Relaxed surfaces of Ni4N (Pm-3m)

Miller indices refer to the conventional cell with roughly a = 3.7 Å. A slab's termination, or an adsorbate's site, needn't be the most stable one. Unless it was free, the lattice is the bulk crystal's, which may come from another functional.

A (100) slab with O2H added as an adsorbate (HN16Ni64O2, net moment 28.2 μB), relaxed in RPBE with the first 40 atoms held:
83
Lattice="7.523 0 0 0 7.523 0 0 0 27.1446" pbc="T T F"
N 1.881 1.881 5.66
N 5.642 1.881 5.66
N 1.881 5.642 5.66
N 5.642 5.642 5.66
Ni 1.881 0 5.859
Ni 5.642 0 5.859
Ni 0 1.881 5.859
Ni 3.762 1.881 5.859
Ni 1.881 3.762 5.859
Ni 5.642 3.762 5.859
Ni 0 5.642 5.859
Ni 3.762 5.642 5.859
Ni 1.881 1.881 7.601
Ni 5.642 1.881 7.601
Ni 1.881 5.642 7.601
Ni 5.642 5.642 7.601
Ni 0 0 7.668
Ni 3.762 0 7.668
Ni 0 3.762 7.668
Ni 3.762 3.762 7.668
Ni 1.881 0 9.501
Ni 5.642 0 9.501
Ni 0 1.881 9.501
N 1.881 1.881 9.501
Ni 3.762 1.881 9.501
N 5.642 1.881 9.501
Ni 1.881 3.762 9.501
Ni 5.642 3.762 9.501
Ni 0 5.642 9.501
N 1.881 5.642 9.501
Ni 3.762 5.642 9.501
N 5.642 5.642 9.501
Ni 0 0 11.382
Ni 3.762 0 11.382
Ni 1.881 1.881 11.382
Ni 5.642 1.881 11.382
Ni 0 3.762 11.382
Ni 3.762 3.762 11.382
Ni 1.881 5.642 11.382
Ni 5.642 5.642 11.382
Ni 0.001 1.862 13.254
N 1.88 1.88 13.264
Ni 3.763 1.898 13.263
N 5.642 1.88 13.265
Ni 1.903 3.76 13.257
Ni 5.624 3.761 13.271
N 1.882 5.64 13.281
Ni 3.762 5.619 13.263
N 5.643 5.642 13.263
Ni 0.002 5.657 13.27
Ni 1.866 7.519 13.253
Ni 5.662 7.522 13.269
Ni 1.899 1.856 15.146
Ni 5.659 1.885 15.144
Ni 0.022 3.749 15.11
Ni 5.638 5.63 15.141
Ni 3.755 7.513 15.104
Ni 0.007 0.007 15.169
Ni 3.751 3.763 15.189
Ni 1.883 5.627 15.16
Ni 1.89 0 17.01
Ni 5.561 0.01 17
Ni 3.751 1.834 16.98
N 1.866 1.886 17.025
N 5.633 1.892 17.034
Ni 1.847 3.756 17.046
Ni 5.736 3.769 17.013
N 5.643 5.65 17.035
Ni 7.521 5.619 16.967
Ni 3.76 5.735 17.046
Ni 7.518 1.947 17.085
N 1.887 5.649 17.078
Ni 7.429 0.013 18.707
Ni 3.824 3.792 18.682
Ni 1.902 1.791 18.909
Ni 5.65 1.925 18.861
Ni 1.783 5.512 18.916
Ni 5.612 5.677 18.851
Ni 3.819 0.018 19.007
Ni 7.48 3.729 19.01
O 2.843 0.945 20.145
O 0.898 4.699 20.413
H 1.469 4.098 20.925

A (100) slab with O2H added as an adsorbate (HN16Ni64O2, net moment 26.3 μB), relaxed in RPBE with the first 40 atoms held:
83
Lattice="7.523 0 0 0 7.523 0 0 0 27.1446" pbc="T T F"
Ni 1.881 1.881 5.766
Ni 5.642 1.881 5.766
Ni 1.881 5.642 5.766
Ni 5.642 5.642 5.766
Ni 0 0 5.858
Ni 3.762 0 5.858
Ni 0 3.762 5.858
Ni 3.762 3.762 5.858
Ni 1.881 0 7.643
Ni 5.642 0 7.643
Ni 0 1.881 7.643
N 1.881 1.881 7.59
Ni 3.762 1.881 7.643
N 5.642 1.881 7.59
Ni 1.881 3.762 7.643
Ni 5.642 3.762 7.643
Ni 0 5.642 7.643
N 1.881 5.642 7.59
Ni 3.762 5.642 7.643
N 5.642 5.642 7.59
Ni 0 0 9.501
Ni 3.762 0 9.501
Ni 1.881 1.881 9.501
Ni 5.642 1.881 9.501
Ni 0 3.762 9.501
Ni 3.762 3.762 9.501
Ni 1.881 5.642 9.501
Ni 5.642 5.642 9.501
Ni 1.881 0 11.382
Ni 5.642 0 11.382
Ni 0 1.881 11.382
N 1.881 1.881 11.382
Ni 3.762 1.881 11.382
N 5.642 1.881 11.382
Ni 1.881 3.762 11.382
Ni 5.642 3.762 11.382
Ni 0 5.642 11.382
N 1.881 5.642 11.382
Ni 3.762 5.642 11.382
N 5.642 5.642 11.382
Ni 3.784 0.004 13.272
Ni 1.873 1.853 13.266
Ni 5.649 1.904 13.266
Ni 0.012 3.765 13.274
Ni 3.748 3.756 13.274
Ni 5.634 5.618 13.266
Ni 1.887 5.668 13.266
Ni 7.499 7.519 13.27
N 1.879 1.878 15.146
N 5.64 1.879 15.136
Ni 1.878 3.76 15.133
Ni 5.639 3.761 15.146
N 1.879 5.641 15.147
N 5.642 5.643 15.137
Ni 1.879 7.522 15.113
Ni -0.001 1.876 15.17
Ni 3.758 1.874 15.177
Ni 0 5.647 15.171
Ni 3.759 5.645 15.168
Ni 5.642 7.522 15.178
Ni 0.043 -0.001 17.016
Ni 3.725 -0.001 17.017
Ni 5.639 1.873 17.039
Ni 0.006 3.76 16.955
Ni 3.751 3.763 16.957
Ni 5.642 5.649 17.039
Ni 1.88 1.822 17.066
Ni 1.881 5.705 17.066
Ni 5.647 7.521 18.742
Ni 7.518 1.94 18.774
Ni 3.759 1.952 18.771
Ni 1.878 3.758 18.763
Ni 5.642 3.76 18.795
Ni 3.762 5.576 18.776
Ni 7.521 5.575 18.772
N 1.876 1.874 18.947
N 1.879 5.641 18.948
N 5.638 1.869 18.969
N 5.642 5.651 18.97
Ni 1.87 7.52 19.271
O 2.076 7.452 21.126
O 1.136 0.755 21.825
H 0.481 0.093 22.132

A (100) slab with N added as an adsorbate (N17Ni64, net moment 25.3 μB), relaxed in RPBE with the first 40 atoms held:
81
Lattice="7.523 0 0 0 7.523 0 0 0 27.1446" pbc="T T F"
N 1.881 1.881 5.66
N 5.642 1.881 5.66
N 1.881 5.642 5.66
N 5.642 5.642 5.66
Ni 1.881 0 5.859
Ni 5.642 0 5.859
Ni 0 1.881 5.859
Ni 3.762 1.881 5.859
Ni 1.881 3.762 5.859
Ni 5.642 3.762 5.859
Ni 0 5.642 5.859
Ni 3.762 5.642 5.859
Ni 1.881 1.881 7.601
Ni 5.642 1.881 7.601
Ni 1.881 5.642 7.601
Ni 5.642 5.642 7.601
Ni 0 0 7.668
Ni 3.762 0 7.668
Ni 0 3.762 7.668
Ni 3.762 3.762 7.668
Ni 1.881 0 9.501
Ni 5.642 0 9.501
Ni 0 1.881 9.501
N 1.881 1.881 9.501
Ni 3.762 1.881 9.501
N 5.642 1.881 9.501
Ni 1.881 3.762 9.501
Ni 5.642 3.762 9.501
Ni 0 5.642 9.501
N 1.881 5.642 9.501
Ni 3.762 5.642 9.501
N 5.642 5.642 9.501
Ni 0 0 11.382
Ni 3.762 0 11.382
Ni 1.881 1.881 11.382
Ni 5.642 1.881 11.382
Ni 0 3.762 11.382
Ni 3.762 3.762 11.382
Ni 1.881 5.642 11.382
Ni 5.642 5.642 11.382
Ni 3.762 1.881 13.245
Ni 0 1.881 13.262
N 1.88 1.881 13.256
N 5.643 1.881 13.256
Ni 1.895 3.763 13.272
Ni 5.628 3.763 13.272
Ni 0 5.642 13.267
N 1.881 5.642 13.272
Ni 3.762 5.642 13.283
N 5.642 5.642 13.272
Ni 1.895 7.521 13.272
Ni 5.628 7.521 13.272
Ni 1.926 1.881 15.138
Ni 5.597 1.881 15.138
Ni 0 3.766 15.119
Ni 0 7.519 15.119
Ni 3.762 0.003 15.177
Ni 3.762 3.758 15.177
Ni 1.868 5.642 15.158
Ni 5.655 5.642 15.158
Ni 0 1.881 16.87
Ni 1.826 0.003 17.023
Ni 5.697 0.003 17.023
N 1.904 1.881 17.015
N 5.619 1.881 17.015
Ni 1.826 3.759 17.023
Ni 5.697 3.759 17.023
Ni 3.762 5.642 16.971
Ni 0 5.642 17.073
N 1.882 5.642 17.07
N 5.642 5.642 17.07
Ni 3.762 1.881 17.159
Ni 3.762 3.857 18.773
Ni 3.762 7.427 18.773
Ni 0 0.101 18.937
Ni 1.819 1.881 18.893
Ni 5.704 1.881 18.893
Ni 0 3.66 18.937
Ni 1.841 5.642 18.887
Ni 5.682 5.642 18.887
N 0 1.881 19.392
